Relaxed structures from a DFT study of a free-standing 0.46 nm diameter [100] nanowire of Ta (Im-3m); 3 atoms per repeat

They can include metastable forms, forms that only their symmetry keeps from distorting, and reference structures, such as a clean host or a free molecule. Many lattices were held, and may come from another functional.

A wire (3 Ta atoms), relaxed in PBEsol:
3
Lattice="3.3087 0 0 0 14.5 0 0 -7.25 12.5574" pbc="T F F"
Ta 0 2.848 5.501
Ta 1.654 4.876 5.806
Ta 1.654 3.151 7.529

A wire (3 Ta atoms, spin-polarized), relaxed in r2SCAN:
3
Lattice="3.3087 0 0 0 14.5 0 0 -7.25 12.5574" pbc="T F F"
Ta 0 2.842 5.495
Ta 1.654 4.88 5.808
Ta 1.654 3.153 7.533
